Relaxed structures: Pnma LaInO3(001) on P42/mnm GeO2(110)

1 cell of LaInO3(001) on 3 of GeO2(110), with [100] along [1-10]; the film is strained by +4.9% and +4.7% in the plane and −4.9% along its normal. The learned potential PET-MAD placed the film on the substrate, for up to three pairs of terminations. DFT then relaxed up to 6 Å on each side of the interface, with the rest of the substrate held and the rest of the film rigid, and the same atoms of each slab alone.

The strained slab of Pnma LaInO3(001) alone (14 In, 14 La and 42 O atoms), relaxed in r2SCAN+rVV10:
70
Lattice="0 6.2219 0 -8.6258 0 0 0 0 32" pbc="T T F"
O -6.193 5.854 7.068
O -2.424 5.854 7.069
O -8.622 1.331 7.626
La -4.307 4.668 7.663
In -6.443 1.518 7.938
In -2.174 1.517 7.936
La -8.616 5.241 7.943
O -4.309 2.046 8.267
O -6.96 3.477 8.774
O -1.654 3.478 8.771
O -6.946 0.409 9.704
O -1.683 0.417 9.71
O -4.307 5.065 9.919
La -8.623 2.015 10.375
In -6.46 4.695 10.537
In -2.154 4.694 10.53
La -4.306 1.196 10.722
O -8.62 4.414 11.103
O -5.89 2.845 11.591
O -2.719 2.841 11.587
O -5.908 5.932 12.232
O -2.694 5.915 12.242
O 0.001 1.312 12.669
La -4.294 4.283 13.134
In -6.463 1.59 13.277
In -2.149 1.587 13.276
La -0.004 5.118 13.422
O -4.299 1.867 13.885
O -7.017 3.466 14.325
O -1.61 3.485 14.312
O -7.014 0.357 14.954
O -1.605 0.371 14.962
O -4.3 4.974 15.391
La -0.001 2.008 15.854
In -6.463 4.702 16
In -2.151 4.7 16
La -4.295 1.171 16.14
O -0.001 4.424 16.608
O -5.912 2.819 17.044
O -2.691 2.803 17.033
O -5.908 5.932 17.677
O -2.694 5.915 17.687
O 0.001 1.312 18.114
La -4.294 4.283 18.579
In -6.463 1.59 18.722
In -2.149 1.587 18.721
La -0.004 5.118 18.867
O -4.299 1.867 19.33
O -7.017 3.466 19.77
O -1.61 3.485 19.757
O -7.044 0.329 20.396
O -1.572 0.332 20.4
O -4.308 4.993 20.878
La -8.616 1.991 21.268
In -6.459 4.707 21.461
In -2.156 4.707 21.466
La -4.305 1.163 21.641
O -8.621 4.325 22.088
O -5.979 2.773 22.297
O -2.632 2.772 22.292
O -5.982 5.907 23.23
O -2.637 5.908 23.23
O -8.621 1.143 23.719
In -6.486 1.642 24.06
In -2.125 1.644 24.058
La -4.307 4.132 24.088
O -4.306 1.824 24.334
La -8.616 4.707 24.326
O -6.728 3.525 24.936
O -1.881 3.527 24.929
